Relaxed crystal structures

LiFeO2 (P41212), relaxed in PBE:
{"group": "P4_12_12", "cell": {"a": 5.412, "c": 6.372}, "sites": [["Fe", "4a", 0.1722, 0.1722, 0], ["Li", "4a", 0.8186, 0.8186, 0], ["O", "8b", 0.3285, 0.3001, 0.7627]]}

LiFeO2 (I-42d), relaxed in PBE:
{"group": "I-42d", "cell": {"a": 4.493, "c": 8.775}, "sites": [["Fe", "4a", 0, 0, 0], ["Li", "4b", 0, 0, 0.5], ["O", "8d", 0.225, 0.25, 0.125]]}

LiFeO2 (P-4m2), relaxed in PBE:
{"group": "P-4m2", "cell": {"a": 3.122, "c": 4.496}, "sites": [["Fe", "1a", 0, 0, 0], ["Li", "1c", 0.5, 0.5, 0.5], ["O", "2g", 0, 0.5, 0.2306]]}

Li2MnOTe (P4/mmm), relaxed in PBE:
{"group": "P4/mmm", "cell": {"a": 4.245, "c": 4.064}, "sites": [["O", "1a", 0, 0, 0], ["Mn", "1b", 0, 0, 0.5], ["Li", "2f", 0, 0.5, 0], ["Te", "1d", 0.5, 0.5, 0.5]]}
